Relaxed structures: C2/m TaTe2(20-1) on Im-3m W(110)

3 cells of TaTe2(20-1) on 15 of W(110), with [112] along [001]; the film is strained by +3.7% and −4.2% in the plane and +0.3% along its normal. The learned potential PET-MAD placed the film on the substrate, for up to three pairs of terminations. DFT then relaxed up to 6 Å on each side of the interface, with the rest of the substrate held and the rest of the film rigid, and the same atoms of each slab alone.

The interface (18 Ta, 36 Te and 90 W atoms), relaxed in r2SCAN+rVV10:
144
Lattice="-5.4713 -7.7376 0 8.2069 -7.7376 0 0 0 38.4" pbc="T T F"
W 0.001 -11.604 7.063
W 2.737 -11.604 7.063
W -3.647 -9.024 7.063
W -0.911 -9.024 7.063
W 1.825 -9.024 7.063
W 4.56 -9.024 7.063
W -4.559 -6.445 7.063
W -1.823 -6.445 7.063
W 0.913 -6.445 7.063
W 3.648 -6.445 7.063
W 6.384 -6.445 7.063
W -2.735 -3.866 7.063
W 0.001 -3.866 7.063
W 2.736 -3.866 7.063
W -0.911 -1.287 7.063
W 1.825 -12.895 9.214
W -1.822 -10.315 9.214
W 0.913 -10.315 9.214
W 3.649 -10.315 9.214
W -5.47 -7.736 9.214
W -2.734 -7.736 9.214
W 0.001 -7.736 9.214
W 2.737 -7.736 9.214
W 5.472 -7.736 9.214
W -3.646 -5.157 9.214
W -0.911 -5.157 9.214
W 1.825 -5.157 9.214
W 4.561 -5.157 9.214
W -1.822 -2.578 9.214
W 0.913 -2.578 9.214
W 0 -11.606 11.442
W 2.736 -11.606 11.442
W -3.647 -9.027 11.442
W -0.912 -9.027 11.442
W 1.824 -9.027 11.442
W 4.559 -9.027 11.442
W -4.559 -6.448 11.442
W -1.824 -6.448 11.442
W 0.912 -6.448 11.442
W 3.648 -6.448 11.442
W 6.383 -6.448 11.442
W -2.736 -3.869 11.442
W 0 -3.869 11.442
W 2.736 -3.869 11.442
W -0.912 -1.29 11.442
W 2.734 -15.472 13.681
W 1.825 -12.895 13.684
W 4.558 -12.894 13.688
W -1.824 -10.319 13.681
W 0.905 -10.317 13.691
W 3.644 -10.317 13.688
W 6.38 -10.317 13.683
W -2.74 -7.735 13.683
W -0.004 -7.739 13.687
W 2.732 -7.739 13.688
W 5.472 -7.735 13.683
W -0.916 -5.159 13.69
W 1.822 -5.162 13.682
W 4.555 -5.16 13.682
W 0.912 -2.583 13.68
W 3.648 -14.174 15.927
W 0.008 -11.611 15.922
W 2.729 -11.608 15.921
W 5.469 -11.605 15.931
W -3.653 -9.028 15.901
W -0.939 -9.033 15.923
W 1.823 -9.021 15.925
W 4.55 -9.021 15.912
W 0.905 -6.454 15.923
W -1.828 -6.443 15.935
W 3.648 -6.449 15.916
W 6.371 -6.438 15.918
W -0.003 -3.873 15.915
W 2.732 -3.878 15.913
W -0.9 -1.286 15.9
W 4.526 -12.872 18.128
W -1.857 -10.326 18.07
W 0.931 -10.334 18.079
W 3.655 -10.292 18.091
W 6.398 -10.283 18.062
W -0.04 -7.761 18.122
W -2.792 -7.741 18.149
W 2.733 -7.749 18.136
W 5.463 -7.716 18.072
W -0.904 -5.169 18.125
W 1.836 -5.198 18.061
W 0.93 -2.581 18.125
W 0.003 -0.011 18.068
W 1.838 -12.841 18.173
W 4.535 -5.201 18.174
Te -0.428 -9.689 20.388
Te 0.539 -6.271 20.432
Te -2.186 -3.956 20.402
Te 6.878 -8.135 20.478
Te 3.31 -9.112 20.695
Te -3.179 -7.404 20.924
Te 1.378 -3.011 20.868
Te 2.272 -12.46 20.958
Te 4.185 -5.55 20.951
Ta 5.735 -9.759 22.444
Ta -1.704 -10.905 22.476
Ta 1.269 -10.128 22.491
Ta -0.738 -7.825 22.513
Ta 2.187 -7.187 22.473
Ta -3.371 -5.166 22.543
Ta 6.37 -6.546 22.622
Ta -0.474 -4.379 22.569
Ta 0.316 -1.092 22.584
Te 3.652 -10.926 24.018
Te 1.991 -4.886 23.988
Te 4.5 -7.737 24.136
Te 0.124 -11.961 24.225
Te -2.708 -9.152 24.206
Te 2.99 -14.38 24.305
Te -1.629 -5.925 24.51
Te 0.982 -8.379 24.608
Te -0.831 -2.511 24.601
Te 2.01 -12.606 27.456
Te -0.725 -10.027 27.456
Te 6.671 -8.194 27.519
Te -3.461 -7.448 27.456
Te 3.936 -5.615 27.519
Te 1.2 -3.036 27.519
Te 2.939 -9.129 27.976
Te 0.203 -6.549 27.976
Te -2.533 -3.97 27.976
Ta 3.822 -13.442 29.361
Ta 1.086 -10.863 29.361
Ta -1.649 -8.284 29.361
Ta 5.93 -6.254 29.431
Ta 3.194 -3.675 29.431
Ta 0.458 -1.096 29.431
Ta 5.33 -9.376 29.509
Ta 2.594 -6.797 29.509
Ta -0.142 -4.218 29.509
Te 3.467 -11.117 30.927
Te 0.732 -8.538 30.927
Te -2.004 -5.958 30.927
Te 2.48 -14.613 31.348
Te -0.256 -12.034 31.348
Te -2.991 -9.455 31.348
Te 4.389 -7.649 31.419
Te 1.653 -5.069 31.419
Te -1.082 -2.49 31.419

The strained slab of C2/m TaTe2(20-1) alone (18 Ta and 36 Te atoms), relaxed in r2SCAN+rVV10:
54
Lattice="-5.4713 -7.7376 0 8.2069 -7.7376 0 0 0 24" pbc="T T F"
Te 6.988 -8.2 6.602
Te 0.592 -6.383 6.59
Te -2.047 -3.864 6.604
Te 1.47 -3.032 6.591
Te 4.168 -5.577 6.652
Te 3.416 -8.915 6.811
Te 2.467 -12.444 7.074
Te -0.325 -9.892 7.129
Te -3.051 -7.338 7.106
Ta 6.089 -6.416 8.502
Ta 0.586 -1.315 8.54
Ta 5.642 -9.727 8.598
Ta 2.448 -6.833 8.602
Ta -3.337 -5.022 8.643
Ta -0.034 -4.428 8.604
Ta 3.252 -3.822 8.568
Ta 2.041 -10.186 8.687
Ta -0.656 -7.538 8.668
Te 2.965 -14.423 10.046
Te 0.174 -11.87 10.091
Te -2.518 -9.233 10.067
Te 4.674 -7.661 10.354
Te 3.94 -11 10.531
Te 1.14 -8.384 10.577
Te -1.554 -5.808 10.593
Te 1.952 -4.986 10.584
Te -0.711 -2.467 10.569
Te 2.064 -12.537 13.427
Te -0.672 -9.958 13.427
Te -3.407 -7.379 13.427
Te 6.725 -8.125 13.491
Te 3.989 -5.546 13.491
Te 1.253 -2.967 13.491
Te 2.992 -9.059 13.947
Te 0.256 -6.48 13.947
Te -2.479 -3.901 13.947
Ta 3.875 -13.373 15.332
Ta 1.14 -10.794 15.332
Ta -1.596 -8.215 15.332
Ta 5.983 -6.185 15.403
Ta 3.248 -3.606 15.403
Ta 0.512 -1.027 15.403
Ta 5.383 -9.307 15.48
Ta 2.647 -6.728 15.48
Ta -0.088 -4.149 15.48
Te 3.521 -11.048 16.899
Te 0.785 -8.469 16.899
Te -1.95 -5.889 16.899
Te 2.533 -14.544 17.32
Te -0.202 -11.965 17.32
Te -2.938 -9.386 17.32
Te 4.442 -7.58 17.39
Te 1.707 -5 17.39
Te -1.029 -2.421 17.39
